Relaxed point defects in CuCd2GaS4 (I-4)

Each is one defect in a periodic cell, named by the atoms that it adds and removes. Nearby atoms may have rearranged, and its site needn't be the most stable one. Unless it was free, the lattice is the bulk crystal's, which may come from another functional.

Ga in place of one Cd atom (Cd11Cu6Ga7S24, charge +1), relaxed in r2SCAN:
48
Lattice="2.8115 -8.4346 -5.4967 2.8115 8.4346 -5.4967 8.4346 -2.8115 5.4967" pbc="T T T"
Cd 5.65 -2.824 -8.218
Ga 8.416 -0.058 -8.207
Cd 5.598 2.812 -8.222
S 7.265 -4.28 -6.877
S 3.987 4.228 -6.864
S 9.645 -1.401 -6.836
S 4.131 -1.268 -6.756
S 7.113 1.274 -6.746
Cd 5.627 -5.657 -5.498
Cu 2.876 -2.77 -5.498
Cu 8.416 -2.806 -5.49
Ga 5.627 -0.005 -5.498
Cu 2.834 2.746 -5.504
Cu 8.383 2.803 -5.527
S 6.897 -1.519 -4.251
S 4.35 1.491 -4.254
S 9.849 1.634 -4.166
S 6.983 -7.253 -4.061
S 4.216 -4.038 -4.128
S 9.866 -3.99 -4.096
S 12.661 -1.613 -4.135
S 7.021 4.021 -4.137
S 4.209 7.237 -4.114
Ga 5.555 -2.793 -2.766
Cd 2.798 -0.021 -2.789
Cd 8.433 0.029 -2.793
Ga 5.68 2.789 -2.769
Cd 8.44 -5.625 -2.738
Ga 11.258 -2.756 -2.741
S 10.119 -6.995 -1.381
S 6.767 -4.2 -1.415
S 4.418 -1.387 -1.371
S 10.007 -1.414 -1.386
S 1.213 1.403 -1.397
S 6.82 1.397 -1.361
S 10.057 4.204 -1.373
Cd 8.479 -8.399 -0.024
Cd 2.795 -2.8 -0.011
Cd 8.384 -2.824 -0.002
Cu 0.009 0.001 -0.015
Cu 5.599 0.016 0.033
Cd 8.45 2.805 0.006
S 9.82 -4.438 1.339
S 7.037 -1.176 1.376
S 9.885 1.184 1.376
Ga 8.428 -5.62 2.736
Ga 8.458 0.007 2.738
Cd 5.636 -2.806 2.751

Cd in place of one Cu atom (Cd33Cu15Ga16S64, charge +1), relaxed in r2SCAN:
128
Lattice="0 -11.2461 -10.9934 -11.2461 0 -10.9934 11.2461 0 -10.9934" pbc="T T T"
S 1.625 -9.859 -28.843
Cu -2.815 -8.434 -27.475
Cd 0.001 -11.243 -27.449
S -1.401 -9.62 -26.11
S 4.224 -9.622 -26.111
S 1.399 -7.245 -26.114
Cd -2.807 -11.245 -24.726
Cd 2.807 -11.24 -24.726
Ga 0.001 -8.433 -24.737
Cd -2.81 -5.631 -24.734
S -4.432 -9.827 -23.363
S 1.189 -9.825 -23.361
S 6.8 -9.818 -23.363
S -1.196 -7.043 -23.364
S 4.429 -7.039 -23.356
S 1.18 -4.211 -23.372
Cu 5.61 -11.24 -21.992
Cd -2.81 -8.438 -21.983
Cd 2.803 -8.433 -21.985
Cu -0.008 -5.629 -21.994
Cd -8.359 -8.375 -21.931
Cd -2.89 -2.864 -21.938
S -7.021 -10.063 -20.61
S -1.412 -10.056 -20.621
S 4.205 -10.05 -20.62
S -4.213 -6.814 -20.628
S 1.407 -6.809 -20.622
S 7.024 -6.8 -20.603
S -1.424 -4.442 -20.623
S 4.226 -4.444 -20.605
S 9.726 -9.914 -20.499
S 1.523 -1.329 -20.5
Ga -8.377 -11.226 -19.187
Ga -2.808 -11.243 -19.248
Ga 2.809 -11.245 -19.249
Cd -11.199 -8.354 -19.155
Cd -5.606 -8.422 -19.222
Cd -0.003 -8.434 -19.241
Cd 5.614 -8.436 -19.236
Ga -2.828 -5.632 -19.242
Ga 2.808 -5.632 -19.247
Cd -0.049 -2.887 -19.162
Cd -5.638 -2.816 -19.224
Ga -2.868 -0.017 -19.187
S -3.998 -9.852 -17.866
S 1.621 -9.849 -17.873
S -7.24 -7.014 -17.864
S -1.622 -7.013 -17.873
S 4.004 -7.013 -17.869
S -4.005 -4.226 -17.866
S 1.635 -4.239 -17.85
S 7.241 -4.232 -17.867
S -1.622 -1.382 -17.851
S 7.223 -9.847 -17.838
S 9.61 -7.003 -17.845
S 4.023 -1.396 -17.837
Cd -5.616 -11.227 -16.481
Cd -0.001 -11.243 -16.517
Cu -8.428 -8.428 -16.487
Cu -2.816 -8.426 -16.501
Cu 2.811 -8.43 -16.51
Cd -11.23 -5.629 -16.494
Cd -5.622 -5.619 -16.486
Cd -0.016 -5.612 -16.497
Cd 5.621 -5.622 -16.489
Cu -2.815 -2.816 -16.489
Cu 2.812 -2.811 -16.483
Cd -5.63 -0.014 -16.479
S 1.403 -7.223 -15.153
S 9.843 -4.02 -15.151
S -1.391 -9.62 -15.138
S 4.235 -9.607 -15.143
S -4.221 -7.239 -15.122
S 7.02 -7.239 -15.124
S -7.023 -4.002 -15.12
S -1.397 -3.997 -15.12
S 4.223 -4.004 -15.124
S -4.22 -1.62 -15.118
S 1.403 -1.62 -15.118
S 7.009 -1.637 -15.145
Cd -2.892 -11.198 -13.82
Ga -5.635 -8.417 -13.754
Ga -0.016 -8.378 -13.805
Ga -5.608 -2.824 -13.754
Ga 5.61 -2.809 -13.752
Cd -8.357 -0.041 -13.815
Ga 5.634 -8.434 -13.75
Cd -8.427 -5.634 -13.748
Cd -2.818 -5.607 -13.748
Cd 2.806 -5.612 -13.74
Ga 0.002 -2.807 -13.744
S 1.331 -9.719 -12.487
S 9.915 -1.52 -12.49
S -1.178 -7.029 -12.377
S 4.443 -7.027 -12.386
S -4.427 -4.203 -12.362
S 1.196 -4.198 -12.369
S 6.799 -4.218 -12.387
S -6.796 -1.422 -12.37
S -1.188 -1.417 -12.368
S 4.431 -1.414 -12.371
Cd 0 -11.245 -10.998
Cd -2.868 -8.359 -11.043
Cu -5.621 -5.623 -11
Cu 0.006 -5.61 -10.998
Cu 5.62 -5.622 -10.997
Cd -8.374 -2.883 -11.044
Cd -2.803 -2.807 -10.991
Cd 2.811 -2.802 -10.989
Cu -5.609 -0.002 -10.996
Cu 0 0.001 -10.998
S 1.421 -6.797 -9.623
S -1.408 -4.431 -9.625
S 4.212 -4.426 -9.632
S -4.205 -1.193 -9.624
S 1.413 -1.187 -9.627
S 7.023 -1.177 -9.618
Ga -2.808 -5.61 -8.251
Ga 2.828 -5.607 -8.244
Cd -5.613 -2.806 -8.241
Cd 0.002 -2.805 -8.246
S 1.621 -4.227 -6.876
S -1.622 -1.394 -6.877
S 3.999 -1.39 -6.873
Cu -2.812 -2.815 -5.516
Cu 2.816 -2.816 -5.507
S 1.392 -1.621 -4.144
Ga 0.017 -2.862 -2.813

One Cu vacancy (Cd32Cu15Ga16S64, charge -1), relaxed in r2SCAN:
127
Lattice="0 -11.2461 -10.9934 -11.2461 0 -10.9934 11.2461 0 -10.9934" pbc="T T T"
Cd -0.021 -8.507 -30.265
S 1.639 -9.858 -28.85
Cd 0.005 -5.642 -27.488
S -1.394 -9.627 -26.113
S 4.241 -9.626 -26.106
S 1.408 -7.249 -26.109
Cd -2.815 -11.244 -24.734
Ga 0 -8.432 -24.738
Cd 2.811 -5.615 -24.72
S -4.433 -9.828 -23.36
S 1.197 -9.825 -23.36
S 6.845 -9.83 -23.362
S -1.19 -7.04 -23.356
S 4.439 -7.046 -23.364
S 1.199 -4.202 -23.367
Cu 5.643 -11.242 -21.99
Cd -2.816 -8.431 -21.983
Cd 2.816 -8.426 -21.979
Cu -0.003 -5.606 -21.987
Cd 8.498 -8.484 -21.945
Cd 2.764 -2.765 -21.944
S -7.038 -10.053 -20.609
S -1.412 -10.053 -20.616
S 4.215 -10.053 -20.62
S 9.851 -10.127 -20.628
S -4.206 -6.809 -20.612
S 1.413 -6.809 -20.617
S 7.056 -6.825 -20.633
S -1.409 -4.406 -20.613
S 4.204 -4.426 -20.634
S 1.407 -1.121 -20.631
Ga -2.799 -5.603 -19.253
Cd 0.028 -2.737 -19.277
Ga 2.816 -11.242 -19.242
Ga 8.445 -11.209 -19.244
Cd -5.63 -8.439 -19.242
Cd 0.003 -8.428 -19.229
Cd 5.636 -8.426 -19.241
Ga 2.814 -5.607 -19.247
Cd -5.613 -2.805 -19.239
Cd 5.618 -2.819 -19.238
Ga 2.808 -0.036 -19.245
S 1.62 -9.854 -17.864
S -3.995 -9.848 -17.867
S -7.239 -7.013 -17.861
S -1.619 -7.003 -17.869
S 4.008 -7.009 -17.873
S 9.638 -7.033 -17.877
S -4.002 -4.231 -17.862
S 1.615 -4.213 -17.881
S 7.246 -4.239 -17.873
S -1.63 -1.389 -17.857
S 7.221 -9.85 -17.846
S 4.032 -1.395 -17.847
Cu -8.422 -8.441 -16.489
Cu -2.803 -8.428 -16.494
Cu 2.819 -8.432 -16.495
Cu 8.435 -8.432 -16.492
Cd -5.62 -5.622 -16.483
Cd 0.001 -5.601 -16.499
Cd 5.627 -5.623 -16.486
Cu -2.816 -2.807 -16.49
Cu 2.817 -2.816 -16.494
Cd 0.004 0.001 -16.507
S -1.389 -9.61 -15.123
S 4.211 -9.632 -15.106
S -4.222 -7.243 -15.121
S 1.405 -7.215 -15.144
S 7.019 -7.242 -15.112
S -7.018 -4.003 -15.12
S -1.4 -3.996 -15.115
S 4.234 -4.003 -15.114
S 9.848 -4.03 -15.138
S -4.233 -1.621 -15.115
S 1.402 -1.619 -15.121
S 7.042 -1.615 -15.108
Cd 2.741 -11.22 -13.695
Ga -5.599 -8.445 -13.734
Ga 0.042 -8.435 -13.744
Ga 5.611 -8.435 -13.743
Cd -2.806 -5.63 -13.727
Cd 2.82 -5.63 -13.733
Cd 8.43 -5.614 -13.73
Ga -5.638 -2.801 -13.735
Ga 0.007 -2.812 -13.746
Ga 5.64 -2.809 -13.744
Ga 11.211 -2.81 -13.74
Cd 2.819 0.001 -13.74
S 1.128 -9.831 -12.355
S 4.427 -7.051 -12.353
S -1.191 -7.043 -12.377
S -4.432 -4.201 -12.37
S 1.197 -4.205 -12.364
S 6.823 -4.194 -12.352
S -6.836 -1.415 -12.371
S -1.191 -1.42 -12.368
S 4.438 -1.417 -12.367
S 10.123 -1.414 -12.354
Cd 2.77 -8.485 -11.025
Cu -5.616 -5.627 -10.996
Cu 0.009 -5.641 -10.995
Cu 5.624 -5.623 -10.995
Cd -2.811 -2.818 -10.986
Cd 2.821 -2.812 -10.99
Cd 8.478 -2.757 -11.025
Cu -5.638 -0.004 -10.997
Cu 0.002 -0.001 -10.996
S 1.413 -6.839 -9.617
S -1.406 -4.437 -9.625
S 4.21 -4.435 -9.618
S -4.209 -1.193 -9.627
S 1.417 -1.192 -9.622
S 7.042 -1.191 -9.612
Ga -2.805 -5.639 -8.253
Ga 2.804 -5.641 -8.258
Cd 0.002 -2.816 -8.236
Ga -2.811 -0.003 -8.249
S 1.623 -4.241 -6.875
S -1.616 -1.392 -6.87
S 3.998 -1.396 -6.871
Cu -2.81 -2.818 -5.5
Cu 2.806 -2.819 -5.498
Cd -5.6 0 -5.481
Cd 0.002 0.001 -5.469
Cd 5.607 0.001 -5.481
S 1.393 -1.635 -4.129
Cd -2.736 -0.026 -2.702

Cu in place of one Cd atom (Cd31Cu17Ga16S64, charge -1), relaxed in r2SCAN:
128
Lattice="0 -11.2461 -10.9934 -11.2461 0 -10.9934 11.2461 0 -10.9934" pbc="T T T"
Ga 2.759 -11.224 -30.176
Cd 0.04 -8.51 -30.143
S 1.517 -9.984 -28.735
Cu -2.763 -8.49 -27.454
Cu 2.765 -8.484 -27.522
Cd -0.005 -5.64 -27.481
S -1.266 -9.735 -26.238
S 4.212 -9.63 -26.12
S 1.401 -7.248 -26.123
Cd -2.739 -11.206 -24.814
Ga -0.025 -8.49 -24.8
Ga -5.611 -8.444 -24.733
Ga 5.611 -8.448 -24.749
Cd -2.814 -5.633 -24.726
Cd 2.801 -5.633 -24.737
S -4.415 -9.853 -23.381
S 1.192 -9.835 -23.379
S 6.814 -9.825 -23.357
S -1.19 -7.066 -23.386
S 4.431 -7.048 -23.365
S 1.189 -4.205 -23.359
Cu -5.631 -11.239 -21.984
Cd -8.437 -8.437 -21.965
Cd -2.814 -8.44 -22.001
Cd 2.8 -8.449 -22.004
Cd 8.443 -8.446 -21.963
Cu -0.015 -5.633 -21.994
Cu 5.619 -5.628 -21.991
Cd -2.809 -2.815 -21.965
Cd 2.798 -2.806 -21.961
Cu -0.003 -0.005 -21.974
S -7.056 -10.061 -20.594
S -1.415 -10.059 -20.622
S 4.207 -10.059 -20.622
S 9.836 -10.056 -20.601
S -4.204 -6.817 -20.618
S 1.414 -6.82 -20.623
S 7.036 -6.815 -20.617
S -1.393 -4.417 -20.596
S 4.206 -4.439 -20.616
S 1.407 -1.195 -20.599
Cd -5.631 -8.437 -19.239
Cd -0.005 -8.433 -19.24
Cd 5.628 -8.444 -19.23
Ga -2.806 -5.612 -19.247
Ga 2.799 -5.619 -19.237
Ga 8.444 -5.637 -19.237
Cd -5.617 -2.81 -19.24
Cd 5.613 -2.809 -19.226
Ga -2.761 -0.027 -19.185
Cd -0.042 -2.739 -19.148
S -4.007 -9.859 -17.866
S 1.617 -9.856 -17.867
S 7.243 -9.852 -17.86
S -7.259 -7.03 -17.863
S -1.621 -7.015 -17.866
S 4.005 -7.016 -17.866
S 9.626 -7.03 -17.861
S -3.989 -4.217 -17.862
S 1.614 -4.227 -17.861
S 7.238 -4.24 -17.866
S 3.996 -1.404 -17.858
S -1.521 -1.266 -17.741
Cu -2.817 -8.436 -16.494
Cu 2.814 -8.439 -16.493
Cd -5.624 -5.622 -16.504
Cd -0.002 -5.614 -16.483
Cd 5.622 -5.629 -16.465
Cu -8.435 -2.819 -16.494
Cu -2.769 -2.761 -16.523
Cu 2.754 -2.775 -16.462
Cu 8.428 -2.819 -16.494
Cd -5.611 -0.003 -16.487
Cu -0.003 -0.002 -16.494
Cd 5.604 -0.004 -16.488
S 1.263 -1.52 -15.245
S -1.401 -9.629 -15.119
S 4.228 -9.63 -15.117
S 7.037 -7.266 -15.124
S -4.231 -7.244 -15.121
S 1.398 -7.247 -15.12
S -7.02 -4.007 -15.119
S -1.407 -4.004 -15.128
S 4.207 -3.99 -15.126
S 9.846 -4.007 -15.12
S -4.217 -1.62 -15.124
S 7.015 -1.623 -15.121
Ga -5.616 -2.803 -13.753
Ga 0.02 -2.762 -13.806
Cd 2.734 -0.043 -13.825
Ga 0 -8.437 -13.743
Cd -2.808 -5.619 -13.743
Cd 2.811 -5.619 -13.732
Ga 5.608 -2.808 -13.744
Ga 11.242 -2.815 -13.743
Cd -8.432 -0.001 -13.73
Cd 8.427 -0.004 -13.733
S 1.19 -9.831 -12.363
S 4.43 -7.05 -12.367
S -1.194 -7.046 -12.367
S -4.437 -4.206 -12.369
S 1.186 -4.187 -12.393
S 6.814 -4.2 -12.369
S -6.819 -1.427 -12.362
S -1.198 -1.419 -12.384
S 4.411 -1.4 -12.392
S 10.052 -1.421 -12.365
Cu 0.012 -5.622 -11.003
Cu 5.622 -5.625 -10.997
Cd -2.805 -2.805 -11.007
Cd 2.81 -2.81 -11.01
Cu -0.003 -0.003 -11.014
Cu 5.626 -0.017 -10.994
S 1.393 -6.835 -9.604
S -1.418 -4.436 -9.63
S 4.202 -4.432 -9.626
S -4.211 -1.196 -9.626
S 1.41 -1.194 -9.629
S 7.055 -1.191 -9.603
Ga 2.803 -5.636 -8.256
Ga -2.815 -0.002 -8.255
Ga 2.809 -0.004 -8.256
Cd -0.002 -2.818 -8.248
S 1.616 -4.236 -6.874
S -1.622 -1.397 -6.873
S 4.001 -1.394 -6.873
Cd -0.002 -0.003 -5.492
S 1.398 -1.623 -4.126
